Relaxed surfaces of Mg2PtH (I4/mcm)

Miller indices refer to the conventional cell with roughly a = 6.3 Å, c = 5.4 Å. A slab's termination, or an adsorbate's site, needn't be the most stable one. Unless it was free, the lattice is the bulk crystal's, which may come from another functional.

A (110) slab (6 H, 12 Mg and 6 Pt atoms), relaxed in r2SCAN with the first 8 atoms held:
24
Lattice="5.3258 0 0 -2.5974 4.6495 0 0 0 26.569" pbc="T T F"
Mg -0.617 3.487 11.753
Pt 0.682 1.162 12.519
Pt 2.046 3.487 12.519
Mg 3.345 1.162 13.285
H 2.663 0 14.816
H -1.299 2.325 14.816
Mg 0.704 2.712 14.816
Mg -1.937 4.262 14.816
Mg 3.345 1.162 7.274
Pt 0.682 1.162 7.996
Pt 2.046 3.487 7.996
Mg -0.617 3.487 8.645
H 2.665 0.003 10.221
Mg 4.674 0.382 10.224
Mg 2.016 1.942 10.224
H 4.025 2.322 10.221
Mg 3.345 1.162 16.315
Pt 0.682 1.162 17.125
Pt 2.046 3.487 17.125
Mg -0.617 3.487 18.129
Mg 4.561 0.449 19.194
Mg 2.129 1.876 19.194
H 2.714 0.087 19.742
H 3.976 2.237 19.742

A (312) slab (14 H, 28 Mg and 14 Pt atoms), relaxed in r2SCAN:
56
Lattice="5.3258 0 0 0.131 13.0715 0 0 0 25.7567" pbc="T T F"
H 3.293 4.816 7.304
Mg 2.211 6.344 7.543
Mg 4.896 8.559 7.541
H 4.042 1.12 7.979
Mg 2.457 2.913 8.042
Pt 2.306 8.875 8.077
Pt 5.184 2.452 8.302
Mg 4.86 5.021 8.526
H 5.333 11.218 8.747
Mg 0.679 0.03 8.988
Mg 3.44 11.11 8.994
Pt 3.309 0.729 9.519
Pt 0.701 7.192 9.531
Mg 0.756 9.99 10.11
Mg 3.394 7.767 10.159
H 4.064 9.706 10.503
Mg 1.894 4.978 10.717
Mg 4.596 2.889 10.802
H 1.136 3.193 10.879
Pt 4.542 5.605 11.242
Pt 2.092 12.195 11.186
Mg 4.754 12.747 11.741
Mg 1.915 1.786 11.804
H 2.672 8.033 12.048
H 5.251 1.498 12.181
Mg 0.66 7.751 12.273
Mg 3.383 9.96 12.322
Pt 0.719 10.512 12.807
Pt 3.243 3.975 12.95
Mg 0.579 4.527 13.435
Mg 3.302 6.736 13.484
H 4.036 12.989 13.575
H 1.29 6.454 13.709
Mg 4.534 1.74 14.015
Mg 2.047 12.702 13.952
Pt 4.746 8.883 14.515
Pt 1.869 2.292 14.571
H 2.826 11.294 14.877
Mg 2.067 9.509 15.039
Mg 4.691 11.598 14.954
H 5.223 4.781 15.254
Mg 3.206 4.497 15.647
Mg 0.568 6.72 15.598
Pt 0.521 0.687 16.238
Pt 3.261 7.295 16.226
Mg 3.152 1.386 16.768
Mg 0.522 3.377 16.763
H 3.954 3.269 17.009
Mg 4.428 9.466 17.231
Pt 4.103 12.035 17.454
Pt 1.655 5.612 17.68
Mg 1.505 11.574 17.715
H 5.114 0.295 17.778
Mg 4.391 5.928 18.216
Mg 1.75 8.143 18.214
H 0.668 9.672 18.453

A (211) slab (10 H, 20 Mg and 10 Pt atoms), relaxed in r2SCAN:
40
Lattice="5.3258 0 0 -1.2332 8.3509 0 0 0 25.8282" pbc="T T F"
H 2.498 1.003 6.951
Pt 2.178 5.402 7.39
Mg 0.74 0.982 7.584
Mg -0.565 5.773 7.669
Mg 3.304 2.947 7.754
Mg 2.08 7.935 8.177
H 0.083 7.57 8.337
Pt 0.662 3.49 8.452
Pt 4.595 1.53 9.681
H 4.071 5.674 9.753
Mg 2.069 5.406 9.966
Mg -0.625 7.506 10.3
Mg 1.958 1.995 10.38
Mg 4.679 4.091 10.788
Pt 2.027 7.968 10.993
H 2.677 3.78 11.051
H 1.299 1.837 12.279
Pt 0.684 6.02 12.27
Mg 4.621 1.526 12.478
Mg 1.975 3.653 12.94
Mg 3.351 6.453 12.888
Mg 1.938 0.229 13.35
H 4.027 8.269 13.549
Pt 4.642 4.086 13.558
Pt 3.298 2.138 14.835
H 2.649 6.326 14.777
Mg 0.647 6.015 15.04
Mg 3.367 8.111 15.448
Mg 0.625 2.6 15.529
Mg 3.257 4.7 15.862
Pt 1.964 0.225 16.147
H 1.255 4.432 16.075
Pt -0.662 6.616 17.376
H -0.083 2.536 17.491
Mg 3.246 2.171 17.652
Mg 2.022 7.159 18.075
Mg 0.493 0.773 18.244
Mg 0.565 4.333 18.16
Pt 3.148 4.704 18.438
H 4.061 0.752 18.877

A (321) slab (12 H, 24 Mg and 12 Pt atoms), relaxed in r2SCAN with the first 20 atoms held:
48
Lattice="5.3258 0 0 1.4951 12.4983 0 0 0 24.5725" pbc="T T F"
Mg 2.068 7.217 10.435
Pt 4.644 0.607 10.577
H 5.391 6.856 10.577
Mg 2.112 10.662 10.72
Mg 1.981 0.889 11.29
H 4.027 4.694 11.432
Pt 4.775 10.943 11.432
Mg 2.025 4.334 11.574
Mg 4.665 2.893 12.144
H 2.663 2.532 12.286
Pt 3.41 8.781 12.286
Mg 4.709 6.338 12.428
Mg 6.073 9.063 12.998
H 1.299 0.37 13.141
Pt 2.046 6.619 13.141
Mg 4.622 0.01 13.283
Mg 3.432 11.067 13.853
Pt 0.682 4.457 13.995
H 1.43 10.706 13.995
Mg 1.981 2.014 14.137
Mg 0.828 6.816 7.412
Pt 4.961 9.202 7.374
H 2.523 0.64 7.779
Mg 2.223 9.486 7.819
Pt 3.448 7.098 8.091
Mg 0.752 0.518 8.387
Mg 4.818 11.507 8.709
H 2.81 11.128 8.777
Mg 3.297 2.387 8.937
Pt 2.056 4.952 8.934
Mg 4.7 5.157 9.518
Pt 0.681 2.798 9.728
H 1.471 9.007 9.777
Mg 4.778 8.66 9.907
Pt 4.649 2.288 14.899
H 5.332 8.632 14.92
Mg 3.353 4.85 14.976
Mg 3.323 8.229 15.017
Mg 5.898 6.782 15.3
Pt 3.299 0.1 15.688
H 4.124 6.63 15.948
Mg 6.031 10.215 15.961
Pt 3.284 10.507 16.372
Mg 0.641 0.463 16.478
Mg 0.793 3.665 16.549
H 2.594 4.216 16.931
Mg 3.239 2.32 17.106
H 1.435 2.131 17.687

A (110) slab (12 H, 24 Mg and 12 Pt atoms), relaxed in r2SCAN:
48
Lattice="5.3258 0 0 -0.131 9.2989 0 0 0 28.1" pbc="T T F"
H 1.405 2.279 6.915
H 2.349 9.294 6.914
Mg 0.7 0.422 7.404
Mg 3.186 1.854 7.408
Mg 0.656 3.414 8.621
Mg 3.118 8.172 8.621
Pt 4.613 1.146 9.464
Pt 3.257 3.488 9.489
Pt 1.892 5.794 9.517
Pt 0.521 8.101 9.492
Mg 4.555 5.794 10.061
Mg 1.951 1.144 10.318
Mg 1.914 4.263 11.742
H 5.241 4.62 11.69
H 3.901 6.986 11.687
Mg 1.895 7.325 11.725
H 1.288 2.309 11.808
Mg 4.607 2.708 11.759
Mg 4.512 8.912 11.759
H 2.496 9.291 11.815
Mg 4.587 5.793 13.216
Mg 1.97 1.181 13.336
Pt 1.917 5.802 14.032
Pt 0.552 8.128 14.028
Pt 4.642 1.171 14.072
Pt 3.278 3.497 14.068
Mg 3.225 8.118 14.764
Mg 0.607 3.506 14.884
H 2.699 0.008 16.285
Mg 0.683 0.387 16.341
Mg 0.588 6.591 16.341
H 3.907 6.99 16.292
Mg 3.3 1.974 16.375
H 1.293 2.313 16.413
H -0.046 4.679 16.41
Mg 3.28 5.036 16.358
Mg 3.243 8.155 17.782
Mg 0.64 3.505 18.039
Pt 4.674 1.198 18.608
Pt 3.303 3.505 18.583
Pt 1.938 5.811 18.611
Pt 0.582 8.153 18.636
Mg 2.077 1.126 19.479
Mg 4.539 5.885 19.479
Mg 2.009 7.445 20.692
Mg 4.495 8.877 20.696
H 2.846 0.004 21.186
H 3.79 7.02 21.185
